Relaxed structures from a DFT study of one H2O molecule in organosilicate glass (SiCOH) with CH2 as a quarter of its bridges (modelled as Si32C16O48H32)

They can include metastable forms, forms that only their symmetry keeps from distorting, and reference structures, such as a clean host or a free molecule. Many lattices were held, and may come from another functional. Learned potentials proposed many of the starting structures, and made any amorphous part.

A cell of the film with one added H2O (16 C, 34 H, 49 O and 32 Si atoms), relaxed in r2SCAN+rVV10:
131
Lattice="12.0024 0.1335 0.069 0.1336 11.9619 -0.0575 0.0689 -0.0571 11.9627" pbc="T T T"
H 1.095 5.314 0.085
Si 3.235 9.547 0.054
H 7.163 0.104 0.154
C 4.772 8.545 0.345
H 4.402 7.504 0.395
O 10.464 10.046 0.389
C 8.247 11.741 0.535
O 5.235 2.71 0.602
H 8.752 0.671 0.673
O 6.46 4.907 1.394
O 2.397 9.741 1.442
Si 10.434 6.42 1.477
O 7.14 7.459 1.486
Si 5.969 8.583 1.756
Si 5.739 3.536 1.879
Si 10.506 9.537 1.915
H 9.175 4.394 1.967
O 11.909 5.94 1.974
O 10.277 7.954 1.964
O 6.681 10.011 2.059
Si 7.38 6.002 2.189
Si 7.934 11.045 2.21
C 9.122 5.44 2.294
O 11.929 9.949 2.536
O 6.808 2.618 2.658
O 2.314 5.265 2.743
Si 1.448 9.306 2.688
O 9.275 10.242 2.73
O 4.504 3.844 2.86
O 1.431 7.711 2.936
Si 0.987 6.153 3.07
O 5.186 8.119 3.117
O 7.484 0.188 3.405
H 9.354 5.473 3.369
Si 3.478 4.716 3.744
O 6.773 6.094 3.713
H 4.225 11.724 3.665
Si 7.197 1.708 3.937
H 9.137 3.132 4.014
O 1.963 10.057 4.011
Si 5.513 6.968 4.223
H 5.304 10.438 4.161
H 8.978 8.962 4.347
O 4.241 5.997 4.407
H 11.473 5.04 4.488
C 4.553 11.141 4.539
H 2.23 2.87 4.694
C 0.258 5.623 4.703
O 8.907 8.082 4.749
C 8.637 2.499 4.758
O 5.917 1.581 4.94
H 9.362 1.709 5.005
C 2.693 3.779 5.103
Si 3.076 10.218 5.161
H 11.747 6.596 5.261
H 8.323 8.186 5.513
O 5.855 7.667 5.654
O 3.473 8.737 5.706
Si 5.192 0.385 5.755
H 3.434 3.451 5.843
Si 1.356 4.763 5.937
H 9.596 5.605 5.963
H 7.863 5.787 6.165
Si 8.508 3.406 6.411
O 2.41 11.035 6.404
C 8.74 5.247 6.549
Si 4.698 8.243 6.645
O 4.028 1.041 6.7
O 6.416 11.657 6.71
O 0.516 3.735 6.902
O 1.98 5.921 6.885
H 11.136 0.211 6.984
H 6.12 3.521 7.118
O 9.809 2.795 7.206
H 9.574 11.786 7.227
Si 2.73 0.327 7.376
O 1.49 1.34 7.386
H 6.796 1.905 7.358
C 7.015 2.975 7.442
O 5.206 9.485 7.529
O 4.203 7.085 7.633
C 10.382 0.118 7.777
Si 6.336 10.574 7.928
O 7.764 9.835 8.011
Si 0.89 2.674 8.07
Si 2.705 6.687 8.09
H 11.325 6.26 8.2
Si 8.961 5.789 8.341
O 8.408 7.328 8.405
Si 10.125 1.835 8.476
O 1.844 7.998 8.48
O 10.225 9.286 8.524
H 1.263 10.564 8.599
H 10.985 4.654 8.78
O 3.227 11.767 8.806
C 10.727 5.707 8.945
Si 8.704 8.832 8.889
Si 10.867 10.747 8.948
O 11.589 2.396 9.012
O 2.032 3.282 9.03
Si 7.424 3.33 9.21
O 8.011 4.859 9.307
O 2.881 5.762 9.386
C 0.595 10.3 9.423
C 5.947 11.323 9.569
H 6.448 0.254 9.723
C 8.777 2.144 9.754
Si 1.191 8.606 9.853
H 8.346 1.178 10.037
O 6.072 3.209 10.128
Si 2.347 4.435 10.136
Si 4.239 11.833 10.079
H 0.824 11 10.236
O 9.975 11.304 10.218
H 6.324 10.62 10.322
O 12.087 7.691 10.479
O 4.16 1.409 10.611
Si 11.499 6.167 10.581
H 9.25 2.53 10.669
C 8.414 9.009 10.715
H 7.345 8.955 10.935
Si 4.8 2.821 11.042
O 3.616 3.921 11.013
O 2.366 8.672 10.982
C 0.833 4.839 11.088
H 8.848 8.118 11.193
H 0.327 3.896 11.346
O 3.674 10.923 11.311
H 5.403 8.51 11.362
Si 9.275 10.496 11.434
O 10.412 6.211 11.824

A cell of the film with one added H2O (16 C, 34 H, 49 O and 32 Si atoms), relaxed in r2SCAN+rVV10:
131
Lattice="12.0024 0.1335 0.069 0.1336 11.9619 -0.0575 0.0689 -0.0571 11.9627" pbc="T T T"
H 1.088 5.564 0.136
Si 3.147 9.691 0.115
H 7.132 0.217 0.186
H 4.312 7.639 0.427
C 4.681 8.68 0.385
O 10.361 10.046 0.482
C 8.2 11.841 0.591
H 8.718 0.761 0.738
O 5.202 2.817 0.658
O 6.285 5.074 1.492
O 7.065 7.593 1.501
O 2.303 9.872 1.503
Si 10.356 6.547 1.568
H 9.055 4.517 1.762
Si 5.886 8.71 1.788
Si 5.642 3.655 1.951
Si 10.402 9.634 2.039
H 0.063 2.391 2.107
H 11.772 4.04 2.139
O 11.824 6.018 2.078
O 6.589 10.138 2.104
C 9.017 5.501 2.244
Si 7.295 6.136 2.213
O 10.208 8.039 2.182
Si 7.85 11.166 2.267
O 11.406 3.186 2.422
O 11.837 10.083 2.62
O 6.746 2.805 2.754
O 2.237 5.401 2.833
Si 1.358 9.442 2.752
O 9.175 10.369 2.808
O 4.363 3.891 2.898
O 1.33 7.842 2.991
O 5.103 8.221 3.143
Si 0.911 6.286 3.165
H 9.233 5.334 3.309
O 7.369 0.332 3.428
H 4.175 11.826 3.723
Si 3.409 4.816 3.809
O 6.802 6.308 3.773
Si 7.123 1.842 4.001
H 9.194 3.089 4.112
O 1.892 10.181 4.075
Si 5.474 7.1 4.264
H 5.246 10.55 4.252
O 4.25 6.064 4.435
H 11.392 5.194 4.596
C 4.489 11.256 4.61
H 2.144 2.993 4.759
C 0.191 5.764 4.803
C 8.576 2.563 4.854
O 5.835 1.713 4.999
H 9.202 1.717 5.18
C 2.617 3.895 5.175
Si 3.004 10.341 5.227
H 11.717 6.744 5.383
O 5.783 7.811 5.688
Si 5.118 0.517 5.819
O 3.388 8.856 5.774
H 3.358 3.554 5.909
Si 1.293 4.879 6.02
H 9.589 5.685 6.052
H 7.854 5.94 6.204
Si 8.447 3.525 6.474
O 2.334 11.167 6.463
C 8.698 5.367 6.61
Si 4.637 8.373 6.692
O 3.947 1.173 6.758
O 6.34 11.801 6.785
H 11.001 0.336 7.042
O 0.451 3.866 6.996
O 1.943 6.032 6.955
H 6.057 3.66 7.177
O 9.743 2.939 7.298
H 9.446 11.922 7.327
Si 2.656 0.455 7.442
H 6.72 2.039 7.414
O 1.418 1.47 7.471
C 6.947 3.107 7.503
O 5.127 9.622 7.577
O 4.173 7.198 7.679
C 10.268 0.247 7.855
Si 6.26 10.704 7.989
O 7.684 9.965 8.077
Si 0.813 2.797 8.161
Si 2.681 6.799 8.152
H 11.281 6.304 8.277
Si 8.896 5.909 8.408
O 8.344 7.444 8.462
O 1.83 8.116 8.532
H 1.144 10.616 8.471
Si 10.043 1.962 8.559
O 10.146 9.411 8.571
H 10.884 4.744 8.937
Si 8.626 8.953 8.936
O 3.16 11.89 8.868
C 10.655 5.812 9.041
Si 10.794 10.866 9.002
O 11.512 2.509 9.098
O 1.942 3.407 9.137
Si 7.348 3.455 9.272
O 7.941 4.982 9.373
O 2.86 5.872 9.446
C 0.55 10.429 9.371
C 5.871 11.444 9.638
H 6.378 0.37 9.796
C 8.692 2.265 9.834
Si 1.141 8.755 9.869
H 8.263 1.298 10.115
H 0.856 11.183 10.106
Si 4.033 0.002 10.201
O 5.986 3.352 10.179
Si 2.29 4.573 10.218
O 9.967 11.39 10.325
H 6.245 10.736 10.386
O 12.018 7.856 10.478
Si 11.441 6.34 10.648
O 4.087 1.541 10.669
H 9.159 2.652 10.752
C 8.331 9.122 10.759
O 2.277 8.83 11.034
H 7.258 9.092 10.968
Si 4.734 2.947 11.109
O 3.542 4.042 11.113
C 0.793 5.037 11.175
H 8.739 8.219 11.235
H 5.304 8.658 11.399
O 3.59 11.071 11.385
H 0.288 4.111 11.495
Si 9.219 10.574 11.51
O 10.382 6.434 11.911
